Relaxed structures from a DFT study of Pd on Ir's site at the coherent twin boundary on (111) in Ir (Fm-3m)

They can include metastable forms and reference structures, such as a clean host or a free molecule. Learned potentials proposed many of the starting structures, and made any amorphous part.

A guest at one site (Ir191Pd), relaxed in r2SCAN:
192
Lattice="8.1569 -4.7094 0 0 9.4187 0 0 0 35.5277" pbc="T T T"
Ir 4.078 -2.355 -0.003
Ir 6.788 -2.339 -0.003
Pd 0 0 -0.003
Ir 2.737 0 -0.003
Ir 5.438 0 -0.003
Ir 6.788 2.339 -0.003
Ir 1.369 2.371 -0.003
Ir 4.078 2.355 -0.003
Ir 0 4.709 -0.003
Ir 2.719 4.709 -0.003
Ir 5.42 4.709 -0.003
Ir 1.369 7.048 -0.003
Ir 5.446 -3.144 2.211
Ir 1.37 -0.791 2.236
Ir 4.079 -0.787 2.218
Ir 6.799 -0.784 2.218
Ir 0 1.582 2.236
Ir 2.711 1.565 2.211
Ir 5.436 1.57 2.218
Ir 1.358 3.926 2.218
Ir 4.078 3.923 2.218
Ir 6.787 3.918 2.236
Ir 0 6.288 2.211
Ir 2.721 6.28 2.218
Ir 6.797 -3.924 4.443
Ir 2.717 -1.569 4.438
Ir 5.44 -1.57 4.442
Ir 1.36 0.785 4.443
Ir 4.078 0.783 4.442
Ir 6.796 0.786 4.442
Ir 0 3.137 4.438
Ir 2.717 3.14 4.442
Ir 5.44 3.141 4.438
Ir 1.36 5.496 4.442
Ir 4.079 5.493 4.442
Ir 0 7.848 4.443
Ir 4.076 -2.353 6.645
Ir 4.081 2.356 6.645
Ir 0 4.706 6.645
Ir 6.797 -2.354 6.652
Ir 0 0 6.65
Ir 2.72 0.001 6.652
Ir 5.438 0 6.651
Ir 1.36 2.355 6.652
Ir 6.798 2.354 6.652
Ir 2.719 4.709 6.651
Ir 5.437 4.71 6.652
Ir 1.359 7.063 6.652
Ir 5.439 -3.14 8.881
Ir 1.359 -0.785 8.879
Ir 4.079 -0.785 8.879
Ir 6.797 -0.785 8.879
Ir 0 1.57 8.879
Ir 2.718 1.569 8.881
Ir 5.438 1.57 8.879
Ir 1.36 3.925 8.879
Ir 4.078 3.925 8.879
Ir 6.797 3.924 8.879
Ir 0 6.281 8.881
Ir 2.719 6.279 8.879
Ir 4.079 -2.355 11.107
Ir 6.798 -2.354 11.109
Ir 0 0 11.109
Ir 2.719 0 11.109
Ir 5.438 0 11.108
Ir 1.359 2.355 11.109
Ir 4.078 2.354 11.107
Ir 6.797 2.355 11.109
Ir 0 4.71 11.107
Ir 2.719 4.709 11.108
Ir 5.438 4.709 11.109
Ir 1.36 7.064 11.109
Ir 6.797 -3.925 13.317
Ir 2.719 -1.57 13.316
Ir 5.438 -1.57 13.317
Ir 1.359 0.785 13.317
Ir 4.079 0.785 13.317
Ir 6.797 0.785 13.317
Ir 0 3.14 13.316
Ir 2.719 3.14 13.317
Ir 5.438 3.139 13.316
Ir 1.359 5.494 13.317
Ir 4.078 5.494 13.317
Ir 0 7.849 13.317
Ir 5.438 -3.14 15.54
Ir 1.36 -0.785 15.54
Ir 4.078 -0.785 15.54
Ir 6.797 -0.785 15.54
Ir 0 1.57 15.54
Ir 2.719 1.57 15.54
Ir 5.438 1.57 15.54
Ir 1.359 3.924 15.54
Ir 4.078 3.924 15.54
Ir 6.797 3.924 15.54
Ir 0 6.279 15.54
Ir 2.719 6.279 15.54
Ir 4.078 -2.355 17.76
Ir 6.797 -2.355 17.76
Ir 0 0 17.76
Ir 2.719 0 17.76
Ir 5.438 0 17.76
Ir 1.359 2.355 17.76
Ir 4.078 2.355 17.76
Ir 6.797 2.355 17.76
Ir 0 4.709 17.76
Ir 2.719 4.709 17.76
Ir 5.438 4.709 17.76
Ir 1.359 7.064 17.76
Ir 6.797 -3.924 19.98
Ir 2.719 -1.57 19.98
Ir 5.438 -1.57 19.98
Ir 1.36 0.785 19.98
Ir 4.078 0.785 19.98
Ir 6.797 0.785 19.98
Ir 0 3.139 19.98
Ir 2.719 3.14 19.98
Ir 5.438 3.14 19.98
Ir 1.359 5.494 19.98
Ir 4.078 5.494 19.98
Ir 0 7.849 19.98
Ir 5.438 -3.139 22.204
Ir 1.359 -0.785 22.203
Ir 4.079 -0.785 22.203
Ir 6.797 -0.785 22.203
Ir 0 1.57 22.203
Ir 2.719 1.57 22.204
Ir 5.438 1.57 22.203
Ir 1.359 3.925 22.203
Ir 4.078 3.924 22.203
Ir 6.797 3.925 22.203
Ir 0 6.279 22.204
Ir 2.719 6.279 22.203
Ir 4.078 -2.354 24.413
Ir 6.797 -2.355 24.411
Ir 0 0 24.411
Ir 2.719 0 24.411
Ir 5.438 0 24.413
Ir 1.36 2.355 24.411
Ir 4.079 2.355 24.413
Ir 6.798 2.354 24.411
Ir 0 4.709 24.413
Ir 2.719 4.709 24.413
Ir 5.438 4.71 24.411
Ir 1.359 7.064 24.411
Ir 6.797 -3.924 26.641
Ir 2.718 -1.569 26.64
Ir 5.438 -1.57 26.642
Ir 1.359 0.785 26.641
Ir 4.079 0.785 26.642
Ir 6.797 0.785 26.642
Ir 0 3.138 26.64
Ir 2.719 3.14 26.642
Ir 5.439 3.14 26.64
Ir 1.36 5.494 26.642
Ir 4.078 5.494 26.642
Ir 0 7.849 26.641
Ir 4.081 -2.356 28.876
Ir 6.798 -2.354 28.869
Ir 0 0 28.871
Ir 2.72 -0.001 28.869
Ir 5.438 0 28.87
Ir 1.359 2.355 28.869
Ir 4.076 2.353 28.876
Ir 6.797 2.354 28.869
Ir 0 4.713 28.876
Ir 2.719 4.709 28.87
Ir 5.437 4.709 28.869
Ir 1.36 7.064 28.869
Ir 5.44 -3.141 31.082
Ir 1.36 -0.785 31.077
Ir 4.078 -0.783 31.079
Ir 6.796 -0.786 31.079
Ir 0 1.57 31.077
Ir 2.717 1.569 31.082
Ir 5.44 1.57 31.079
Ir 1.36 3.923 31.079
Ir 4.079 3.926 31.079
Ir 6.797 3.924 31.077
Ir 0 6.282 31.082
Ir 2.717 6.279 31.079
Ir 6.787 -3.918 33.284
Ir 2.711 -1.565 33.309
Ir 5.436 -1.57 33.303
Ir 1.37 0.791 33.284
Ir 4.079 0.787 33.303
Ir 6.799 0.784 33.303
Ir 0 3.13 33.309
Ir 2.721 3.139 33.303
Ir 5.446 3.144 33.309
Ir 1.358 5.493 33.303
Ir 4.078 5.496 33.303
Ir 0 7.836 33.284
